Relaxed point defects in InAl3N4 (Cm)

Each is one defect in a periodic cell, named by the atoms that it adds and removes. Nearby atoms may have rearranged, and its site needn't be the most stable one. Unless it was free, the lattice is the bulk crystal's, which may come from another functional.

One interstitial Cu atom (Al54CuIn18N72, charge +2, atomic moments summing to 0.9 μB), relaxed in r2SCAN:
145
Lattice="-6.563 -3.2025 -9.8622 -5.8871 -11.2086 -0.0023 -11.7742 6.4049 -0.0045" pbc="T T T"
In -12.449 -1.6 -9.857
Al -21.422 -6.403 -9.688
Al -15.585 -11.211 -9.408
Al -15.579 -8.008 -9.414
Al -9.708 -6.415 -9.41
Al -15.576 -4.796 -9.409
Al -21.454 -3.201 -9.412
Al -9.703 -3.207 -9.402
Al -15.586 -1.592 -9.409
Al -15.567 1.601 -9.406
N -16.467 -9.608 -8.856
N -10.591 -8.028 -8.855
N -16.46 -6.403 -8.858
N -10.585 -4.81 -8.856
N -16.474 -3.196 -8.86
N -10.578 -1.603 -8.851
N -16.478 0.02 -8.852
N -10.567 -11.27 -8.836
N -22.34 -7.942 -8.837
N -19.81 -6.406 -8.469
N -13.956 -11.204 -8.383
N -13.969 -7.999 -8.401
N -8.091 -6.421 -8.403
N -13.965 -4.798 -8.395
N -19.841 -3.201 -8.411
N -8.072 -3.212 -8.381
N -13.971 -1.593 -8.396
N -13.953 1.598 -8.405
Cu -21.601 -6.406 -7.463
Al -13.846 -9.582 -7.388
Al -19.609 -8.047 -7.41
Al -7.914 -8.009 -7.389
Al -13.802 -6.399 -7.39
Al -19.609 -4.764 -7.414
Al -7.965 -4.834 -7.39
Al -13.801 -3.197 -7.39
Al -7.96 -1.602 -7.378
Al -13.798 -0.001 -7.388
Al -16.973 -9.615 -7.005
Al -11.102 -7.983 -7.006
Al -16.959 -6.407 -7.009
Al -11.106 -4.8 -7.006
Al -16.967 -3.197 -7.011
Al -11.103 -1.6 -7.001
Al -16.991 -0.023 -7.006
Al -11.261 -11.101 -6.949
Al -5.376 -3.312 -6.946
N -12.072 -6.402 -6.451
N -12.075 -3.199 -6.454
N -17.964 -1.613 -6.452
N -12.077 0.009 -6.453
N -12.124 -9.549 -6.417
N -17.952 -8.003 -6.442
N -6.243 -4.866 -6.417
N -17.95 -4.807 -6.449
N -6.237 -1.602 -6.411
N -9.412 -11.26 -6.289
N -9.388 -8.041 -6.256
N -15.265 -6.406 -6.253
N -15.268 -3.192 -6.256
N -15.279 0.035 -6.261
N -15.302 3.251 -6.29
N -15.283 -9.603 -6.239
N -9.404 -4.82 -6.243
N -9.404 -1.603 -6.237
In -15.049 -4.799 -4.956
In -15.057 -1.587 -4.958
In -9.178 -9.617 -4.929
In -15.056 -7.998 -4.934
In -9.176 -6.423 -4.94
In -9.179 -3.212 -4.938
In -9.175 0.002 -4.932
In -15.067 1.607 -4.931
In -3.269 -1.604 -4.81
Al -12.298 -6.408 -4.489
Al -18.174 -4.809 -4.485
Al -12.298 -3.197 -4.496
Al -18.198 -1.604 -4.492
Al -12.296 0.013 -4.495
Al -12.282 3.201 -4.469
Al -12.329 -9.59 -4.439
Al -6.445 -4.825 -4.441
Al -6.448 -1.603 -4.436
N -13.181 -4.806 -3.959
N -13.186 -1.584 -3.964
N -7.31 -9.625 -3.937
N -13.2 -7.991 -3.911
N -19.055 -6.406 -3.909
N -7.32 -6.425 -3.915
N -7.317 -3.214 -3.917
N -7.315 0.007 -3.912
N -13.203 1.617 -3.937
N -10.687 -9.62 -3.469
N -10.683 -6.417 -3.472
N -16.566 -4.814 -3.487
N -4.806 -4.8 -3.466
N -10.689 -3.2 -3.47
N -16.579 -1.592 -3.494
N -10.691 0.014 -3.469
N -10.678 3.208 -3.458
N -4.825 -1.603 -3.435
Al -10.517 -8.009 -2.453
Al -16.4 -6.4 -2.453
Al -4.637 -6.412 -2.456
Al -10.514 -4.809 -2.474
Al -16.425 -3.202 -2.52
Al -10.516 -1.592 -2.471
Al -10.515 1.607 -2.45
Al -4.646 -3.211 -2.43
Al -4.642 0.004 -2.427
Al -7.81 -9.614 -2.072
Al -13.696 -8.003 -2.06
Al -7.818 -6.415 -2.063
Al -13.669 -4.827 -2.127
Al -7.824 -3.205 -2.062
Al -13.674 -1.572 -2.13
Al -7.818 0.004 -2.056
Al -13.7 1.606 -2.072
Al -1.91 -1.603 -2.04
N -14.66 -3.2 -1.654
N -8.785 -8.018 -1.508
N -14.672 -6.386 -1.506
N -8.794 -4.811 -1.512
N -2.905 -3.204 -1.511
N -8.796 -1.599 -1.511
N -14.68 -0.011 -1.517
N -2.897 -0.004 -1.506
N -8.791 1.61 -1.505
N -6.084 -9.608 -1.337
N -11.983 -8.013 -1.32
N -6.097 -6.415 -1.316
N -11.985 -4.814 -1.34
N -6.113 -3.209 -1.311
N -11.991 -1.591 -1.342
N -6.108 0.002 -1.306
N -11.994 1.608 -1.329
N -11.972 4.812 -1.304
In -11.707 -3.2 -0.068
In -5.901 -11.194 -0.006
In -5.904 -8.016 -0.012
In -11.759 -6.406 -0.022
In -5.895 -4.81 -0.005
In -5.892 -1.605 -0.002
In -11.761 0.004 -0.029
In -11.776 3.197 -0.007
